Relaxed point defects in AlGa3SbAs3 (P63mc)

Each is one defect in a periodic cell, named by the atoms that it adds and removes. Nearby atoms may have rearranged, and its site needn't be the most stable one. Unless it was free, the lattice is the bulk crystal's, which may come from another functional.

One As vacancy (Al6As17Ga18Sb6, charge +3), relaxed in r2SCAN+rVV10:
47
Lattice="8.1337 0 -6.7007 -4.0669 7.044 -6.7007 4.0669 7.044 6.7007" pbc="T T T"
Ga 2.1 5.838 -10.041
Ga 4.002 9.273 -10.042
Ga 5.948 5.882 -9.946
As 2.101 5.827 -7.559
As 4.162 9.406 -7.565
As 6.097 5.883 -7.518
Ga 2.156 8.189 -7.204
Ga 6.217 1.143 -6.655
Ga 4.118 4.768 -6.666
Ga 6.062 8.152 -6.675
Ga 8.152 11.866 -6.664
As 6.078 1.098 -4.195
Sb -0.066 4.731 -4.216
As 4.125 4.66 -4.204
Sb 8.13 4.69 -4.192
As -2.173 8.121 -4.234
As 6.115 8.122 -4.226
Sb 3.969 11.715 -4.244
As 8.122 11.733 -4.215
Al 4.049 2.281 -3.465
Al 8.148 9.371 -3.504
Al -0.538 9.66 -3.379
Ga 6.021 5.878 -3.255
Ga 2.138 5.442 -3.158
Ga 4.48 9.471 -3.154
As 0.003 2.343 -0.856
Sb 0.028 9.408 -0.864
Sb 8.168 9.386 -0.862
Sb 4.023 2.393 -0.787
As 2.083 5.899 -0.81
As 6.107 5.917 -0.82
As 10.224 5.918 -0.847
As 4.154 9.399 -0.785
As 2.021 12.939 -0.83
Al 8.17 4.738 -0.183
Al 0.016 4.698 -0.129
Al 4.078 11.791 -0.146
Ga 1.913 1.119 0.02
Ga 4.119 4.848 0.048
Ga 2.176 8.204 -0.014
Ga 6.091 8.179 0.093
As 2.054 8.222 2.446
As 4.036 4.808 2.487
As 6.058 8.19 2.537
Ga 5.981 5.927 3.448
Ga 2.077 5.971 3.401
Ga 4.045 9.282 3.389

One As vacancy (Al6As17Ga18Sb6, charge -3), loosely relaxed in r2SCAN+rVV10:
47
Lattice="8.1337 0 -6.7007 -4.0669 7.044 -6.7007 4.0669 7.044 6.7007" pbc="T T T"
Ga 4.097 9.259 -10.076
Ga 6.056 5.931 -10.007
As 4.213 9.411 -7.653
As 2.096 5.912 -7.569
As 6.133 5.911 -7.537
Ga 4.107 4.814 -6.663
Ga -1.992 8.18 -6.664
Ga 6.234 1.146 -6.648
Ga 2.33 8.221 -6.627
Ga 6.092 8.184 -6.561
As 6.105 1.047 -4.188
As 4.088 4.714 -4.184
Sb 8.132 4.717 -4.188
As -1.976 8.227 -4.201
Ga 2.252 8.483 -4.215
Sb 3.937 11.278 -4.159
As 8.141 11.757 -4.176
Sb 0.142 4.828 -4.137
As 5.821 8.317 -4.136
Al 4.099 2.354 -3.495
Al 8.009 9.344 -3.523
Al 0.089 9.497 -3.458
Ga 0.036 2.336 -3.27
Ga 6.018 6.01 -3.334
Ga 2.319 6.214 -3.252
Ga 6.05 12.773 -3.345
Ga 2.048 12.908 -3.334
As 4.13 9.37 -0.945
Sb 8.166 9.398 -0.852
As 0.084 2.349 -0.795
Sb 4.196 2.367 -0.847
As 2.141 5.928 -0.784
As 6.133 5.922 -0.832
As 10.24 5.9 -0.807
Sb 0.062 9.388 -0.809
As 2.095 12.93 -0.827
Al 0.079 4.745 -0.125
Al 8.166 4.702 -0.08
Al 4.153 11.685 -0.09
Ga 4.134 4.814 0.082
Ga 2.255 8.245 0.107
Ga 6.005 8.224 0.092
Ga 0.075 11.843 0.054
As 4.042 4.817 2.555
As 6.098 8.2 2.562
As 2.041 8.288 2.576
Ga 2.101 5.981 3.423

One As vacancy (Al6As17Ga18Sb6, charge +1), relaxed in r2SCAN+rVV10:
47
Lattice="8.1337 0 -6.7007 -4.0669 7.044 -6.7007 4.0669 7.044 6.7007" pbc="T T T"
Ga 6.054 5.843 -9.998
Ga 3.995 9.244 -10.045
As 2.11 5.784 -7.567
As 4.15 9.373 -7.562
As 6.114 5.865 -7.543
Ga 2.156 8.137 -7.097
Ga 6.211 1.138 -6.651
Ga -2.132 8.15 -6.686
Ga 4.151 4.768 -6.6
Ga 6.068 8.124 -6.641
As 6.049 1.068 -4.186
As 4.048 4.748 -4.151
Sb 8.189 4.677 -4.21
Sb 0.188 4.912 -4.182
As -2.158 8.114 -4.229
As 6.03 8.152 -4.191
Sb 3.974 11.431 -4.16
As 8.157 11.736 -4.217
Al 4.03 2.345 -3.483
Al 8.064 9.392 -3.47
Al -0.481 9.637 -3.375
Ga 6.133 12.814 -3.351
Ga 0.058 2.377 -3.305
Ga 6.061 5.857 -3.329
Ga 2.369 6.458 -3.349
Ga 3.796 8.818 -3.311
As 2.094 5.942 -0.893
As 4.084 9.335 -0.854
As 2.035 12.923 -0.858
As 0.021 2.346 -0.84
Sb 4.043 2.384 -0.788
As 6.129 5.894 -0.846
As 10.208 5.893 -0.804
Sb 0.048 9.37 -0.842
Sb 8.148 9.389 -0.833
Al 0.063 4.721 -0.159
Al 8.148 4.697 -0.092
Al 4.076 11.729 -0.129
Ga 4.094 4.872 0.007
Ga 0.035 11.842 0.024
Ga 2.199 8.151 0.119
Ga 6.041 8.169 0.058
As 4.03 4.817 2.474
As 6.061 8.18 2.526
As 2.046 8.319 2.554
Ga 6.053 5.876 3.383
Ga 2.096 6.011 3.439

One As vacancy (Al6As17Ga18Sb6, charge -1), loosely relaxed in r2SCAN+rVV10:
47
Lattice="8.1337 0 -6.7007 -4.0669 7.044 -6.7007 4.0669 7.044 6.7007" pbc="T T T"
Ga 4.154 9.263 -10.052
Ga 6.102 5.925 -10.012
As 2.086 5.78 -7.571
As 4.155 9.386 -7.56
As 6.121 5.878 -7.534
Ga 2.149 8.145 -7.126
Ga 6.196 1.123 -6.651
Ga 4.142 4.762 -6.626
Ga -2.103 8.142 -6.597
Ga 6.054 8.133 -6.562
As 6.155 1.064 -4.177
As 4.122 4.665 -4.173
Sb 8.171 4.713 -4.175
Sb 0.184 4.849 -4.189
As 8.196 11.753 -4.19
As -1.876 8.241 -4.149
As 5.784 8.273 -4.131
Sb 3.99 11.464 -4.147
Al 4.102 2.304 -3.515
Al 7.989 9.363 -3.511
Al 0.326 9.48 -3.499
Ga 2.406 6.281 -3.37
Ga 3.02 8.84 -3.398
Ga 6.146 12.815 -3.379
Ga 0.026 2.363 -3.286
Ga 6.037 5.959 -3.344
As 2.086 5.913 -0.856
As 6.101 5.901 -0.853
As 3.946 9.316 -0.946
Sb 8.121 9.378 -0.859
As 2.028 12.946 -0.87
As 0.033 2.329 -0.806
Sb 4.03 2.398 -0.814
As 10.215 5.873 -0.802
Sb 0 9.373 -0.836
Al 0.061 4.711 -0.122
Al 8.134 4.723 -0.076
Al 4.037 11.688 -0.149
Ga 5.954 8.199 -0.005
Ga 0.05 11.822 0.046
Ga 4.087 4.875 0.084
Ga 2.105 8.164 0.151
As 4.053 4.803 2.54
As 6.06 8.239 2.489
As 2.012 8.29 2.592
Ga 6.065 5.937 3.333
Ga 2.122 5.981 3.44

One Sb vacancy (Al6As18Ga18Sb5, charge -3), loosely relaxed in r2SCAN+rVV10:
47
Lattice="8.1337 0 -6.7007 -4.0669 7.044 -6.7007 4.0669 7.044 6.7007" pbc="T T T"
Ga 6.057 5.94 -10.003
Ga 2.124 6.002 -9.952
As 2.141 5.927 -7.485
As 6.189 5.924 -7.529
As 4.168 9.434 -7.509
Ga -2.076 8.202 -6.668
Ga 2.214 8.242 -6.651
Ga 6.253 1.066 -6.615
Ga 4.189 4.811 -6.645
Ga 6.102 8.213 -6.623
Ga 8.087 11.901 -6.627
Ga 8.212 4.743 -4.288
Sb 0.029 4.632 -4.184
As 4.226 4.754 -4.18
As -2.017 8.21 -4.189
As 2.084 8.218 -4.189
As 6.103 8.242 -4.15
As 6.214 1.255 -4.139
Sb 4.025 11.815 -4.142
As 8.133 11.804 -4.146
Al 4.092 2.362 -3.499
Al 8.212 9.392 -3.523
Al 0.024 9.47 -3.543
Ga 8.281 2.504 -3.308
Ga 2.207 5.894 -3.34
Ga 6.32 5.923 -3.287
Ga 4.091 9.33 -3.298
As 10.265 5.935 -1.024
Sb 4.126 2.386 -0.854
As 2.187 5.949 -0.894
Sb 0.068 9.44 -0.868
As 0.027 2.37 -0.828
As 6.154 5.905 -0.798
As 4.12 9.404 -0.82
Sb 8.211 9.407 -0.838
As 2.019 12.944 -0.835
Al 0.173 4.773 -0.066
Al 8.286 4.795 -0.099
Al 4.11 11.785 -0.132
Ga 4.146 4.819 0.14
Ga 2.158 8.223 0.131
Ga 6.08 8.193 0.073
As 6.046 8.196 2.545
As 3.734 4.792 2.563
As 1.951 7.915 2.559
Ga 5.825 5.856 3.374
Ga 3.924 9.178 3.387

One Sb vacancy (Al6As18Ga18Sb5, charge +1), relaxed in r2SCAN+rVV10:
47
Lattice="8.1337 0 -6.7007 -4.0669 7.044 -6.7007 4.0669 7.044 6.7007" pbc="T T T"
Ga 2.104 5.924 -10.004
Ga 4.061 9.005 -9.953
Ga 6.049 5.852 -9.934
As 4.08 9.407 -7.558
As 2.103 5.915 -7.547
As 6.191 5.849 -7.416
Ga 4.112 4.816 -6.665
Ga -2.108 8.149 -6.652
Ga 2.143 8.185 -6.656
Ga 6.059 8.183 -6.725
Ga 8.109 11.867 -6.726
As 6.082 1.158 -4.278
As 6.078 8.259 -4.257
Sb 0.012 4.641 -4.204
As 4.072 4.673 -4.201
As -2.013 8.167 -4.179
As 2.07 8.18 -4.191
Sb 4.01 11.784 -4.229
As 8.119 11.81 -4.222
Ga 9.836 5.681 -3.755
Al 4.05 2.304 -3.468
Al 0.031 9.408 -3.497
Al 8.149 9.425 -3.529
Ga 2.105 5.894 -3.27
Ga 4.043 9.325 -3.316
Ga 5.771 6.096 -3.235
As 10.181 5.863 -1.085
Sb 0.053 9.405 -0.858
As 4.107 9.41 -0.86
Sb 8.156 9.425 -0.876
As 2.017 12.931 -0.857
Sb 4.079 2.337 -0.838
As 2.112 5.93 -0.795
As 6.11 5.92 -0.848
As 0.035 2.412 -0.705
Al 8.204 4.757 -0.177
Al 4.103 11.774 -0.156
Ga 10.272 8.129 -0.074
Ga 4.115 4.789 0.028
Ga 6.045 8.226 0.041
Ga 2.189 8.231 0.075
Al 0.174 4.792 0.266
As 3.979 4.718 2.467
As 2.032 8.15 2.523
As 6.043 8.21 2.514
Ga 5.924 5.926 3.392
Ga 4.043 9.274 3.496

One Sb vacancy (Al6As18Ga18Sb5, charge -1), loosely relaxed in r2SCAN+rVV10:
47
Lattice="8.1337 0 -6.7007 -4.0669 7.044 -6.7007 4.0669 7.044 6.7007" pbc="T T T"
Ga 2.108 6.007 -9.985
Ga 6.075 5.898 -9.923
As 4.085 9.447 -7.806
As 2.105 5.898 -7.516
As 6.203 5.828 -7.4
Ga 6.004 8.223 -6.757
Ga 2.202 8.229 -6.732
Ga 8.133 11.84 -6.694
Ga 4.128 4.81 -6.597
Ga -2.061 8.094 -6.635
Al 8.199 4.427 -6.439
As 6.074 8.235 -4.266
As 6.133 1.234 -4.239
Sb 0.047 4.637 -4.19
As -2.052 8.201 -4.176
As 2.074 8.195 -4.219
As 8.123 11.863 -4.201
As 4.329 4.768 -4.126
Sb 3.996 11.768 -4.124
Ga 8.188 2.726 -3.933
Al -0.003 9.432 -3.558
Al 8.069 9.493 -3.553
Al 4.081 2.377 -3.497
Ga 2.231 5.868 -3.273
Ga 9.487 5.878 -3.336
Ga 6.626 5.954 -3.317
Ga 4.073 9.266 -3.284
As 10.121 5.825 -0.869
Sb 0.041 9.392 -0.895
Sb 8.123 9.427 -0.885
As 2.03 12.887 -0.857
As 0.011 2.206 -0.835
Sb 4.073 2.353 -0.841
As 6.106 5.878 -0.83
As 4.079 9.316 -0.818
As 1.99 5.811 -0.745
Al 4.102 11.71 -0.151
Al 8.119 4.646 -0.061
Ga 10.198 8.108 0.001
Ga 4.066 4.807 0.08
Ga 2.109 8.132 0.067
Ga 6.059 8.151 0.054
As 3.74 4.79 2.539
As 1.943 8.184 2.523
As 6.062 8.191 2.52
Ga 5.843 5.892 3.387
Ga 4.02 9.221 3.397

One Ga vacancy (Al6As18Ga17Sb6, charge -3), loosely relaxed in r2SCAN+rVV10:
47
Lattice="8.1337 0 -6.7007 -4.0669 7.044 -6.7007 4.0669 7.044 6.7007" pbc="T T T"
Ga 5.989 5.906 -10.022
Ga 2.074 5.886 -9.908
Ga 4.061 9.276 -9.941
As 6.053 5.922 -7.542
As 2.044 6.159 -7.476
As 3.873 9.32 -7.508
Ga 3.964 4.872 -6.688
Ga 5.918 8.26 -6.703
Ga 6.229 1.162 -6.649
As 2.04 8.151 -4.37
As 6.103 1.14 -4.199
Sb -0.001 4.698 -4.216
As 4.011 4.706 -4.19
Sb 8.104 4.678 -4.214
As -2.067 8.202 -4.211
As 6.021 8.205 -4.207
Sb 4.064 11.71 -4.23
As 8.092 11.757 -4.195
Al 0.059 9.303 -3.489
Al 8.088 9.37 -3.497
Al 4.048 2.343 -3.389
Ga 5.971 5.908 -3.322
Ga 2.093 5.994 -3.273
Ga 3.939 9.234 -3.316
As 10.23 5.916 -0.853
Sb 4.408 2.18 -0.757
As 0.049 2.36 -0.844
As 2.095 5.889 -0.809
As 6.099 5.878 -0.845
Sb -0.001 9.385 -0.837
As 4.104 9.389 -0.832
Sb 8.155 9.423 -0.847
As 2.049 12.951 -0.838
Al 8.192 4.636 -0.208
Al 0 4.746 -0.16
Al 4.186 11.8 -0.191
Ga 2.098 1.217 -0.014
Ga 4.095 4.662 -0.016
Ga 6.049 8.161 0.043
Ga 0.039 11.849 0.031
Ga 2.152 8.191 0.052
As 4.057 4.67 2.49
As 2.032 8.182 2.521
As 6.058 8.188 2.521
Ga 2.115 5.873 3.38
Ga 6 5.876 3.385
Ga 4.041 9.295 3.391

One Al vacancy (Al5As18Ga18Sb6, charge -3), relaxed in r2SCAN+rVV10:
47
Lattice="8.1337 0 -6.7007 -4.0669 7.044 -6.7007 4.0669 7.044 6.7007" pbc="T T T"
Ga 5.969 5.897 -10.011
Ga 4.013 9.249 -9.887
As 2.086 5.89 -7.563
As 6.106 5.891 -7.541
As 4.091 9.564 -7.459
Ga 4.089 4.778 -6.679
Ga -2.07 8.189 -6.664
Ga 2.248 8.194 -6.703
Ga 5.942 8.203 -6.692
Ga 8.117 11.933 -6.712
Sb 4.047 11.71 -4.534
As 6.104 1.13 -4.213
Sb -0.023 4.677 -4.202
As 4.053 4.706 -4.2
As -2.101 8.198 -4.188
As 2.051 8.195 -4.206
As 6.03 8.188 -4.204
As 8.09 11.761 -4.216
Sb 8.116 4.681 -4.144
Al 4.036 2.31 -3.506
Al -0.02 9.379 -3.504
Al 8.094 9.376 -3.507
Ga 6.044 12.882 -3.353
Ga 2.101 5.911 -3.306
Ga 4.041 9.4 -3.331
Ga 2.04 12.856 -3.335
Ga 5.973 5.928 -3.202
As 2.056 12.948 -0.851
As 0.041 2.36 -0.838
Sb 4.121 2.373 -0.845
As 6.244 5.81 -0.778
As 10.088 5.822 -0.763
As 2.076 5.904 -0.836
Sb -0.014 9.425 -0.844
As 4.095 9.393 -0.848
Sb 8.16 9.358 -0.847
Al 4.105 11.762 -0.157
Al 0.031 4.724 -0.095
Ga 4.162 4.875 0.007
Ga 6.008 8.087 -0.004
Ga 10.33 8.099 -0.005
Ga 2.134 8.208 0.027
As 4.056 4.721 2.493
As 6.05 8.147 2.492
As 2.028 8.172 2.504
Ga 4.051 9.253 3.394
Ga 2.133 5.894 3.508

One interstitial Al atom (Al7As18Ga18Sb6, charge +3), loosely relaxed in r2SCAN+rVV10:
49
Lattice="8.1337 0 -6.7007 -4.0669 7.044 -6.7007 4.0669 7.044 6.7007" pbc="T T T"
Ga 2.09 5.896 -10.014
Ga 5.944 5.884 -9.964
Ga 3.982 9.319 -10.023
As 4.191 9.408 -7.576
As 2.094 5.881 -7.538
As 6.086 5.902 -7.529
Ga 2.281 8.219 -6.735
Ga 6.174 1.126 -6.648
Ga 4.103 4.776 -6.629
Ga 6.081 8.163 -6.648
Ga 8.161 11.852 -6.633
Al -0.008 7.141 -5.551
As 6.096 1.132 -4.193
Sb -0.013 4.698 -4.211
As 4.075 4.692 -4.179
Sb 8.139 4.711 -4.213
As -2.056 8.21 -4.201
As 1.969 8.16 -4.218
As 6.049 8.156 -4.203
Sb 4.032 11.732 -4.22
As 8.095 11.755 -4.187
Al 4.04 2.314 -3.502
Al 8.082 9.384 -3.491
Al -0.038 9.481 -3.439
Ga 2.161 5.857 -3.258
Ga 6.002 5.885 -3.295
Ga 4.104 9.306 -3.323
As -0.07 2.384 -0.886
As 4.091 9.304 -0.875
Sb 8.14 9.393 -0.859
Sb 4.105 2.368 -0.827
As 2.098 5.874 -0.824
As 6.107 5.869 -0.85
As 10.242 5.912 -0.833
Sb 0.048 9.406 -0.825
As 2.051 12.953 -0.816
Al 8.182 4.741 -0.157
Al 4.111 11.655 -0.23
Al 0.024 4.749 -0.149
Ga 1.849 1.217 -0.022
Ga 6.053 8.137 0.036
Ga 2.144 8.152 0.037
Ga 4.115 4.835 0.102
As 4.052 4.774 2.542
As 1.992 8.197 2.483
As 6.054 8.195 2.494
Ga 2.102 5.932 3.428
Ga 6.018 5.926 3.406
Ga 4.015 9.155 3.371
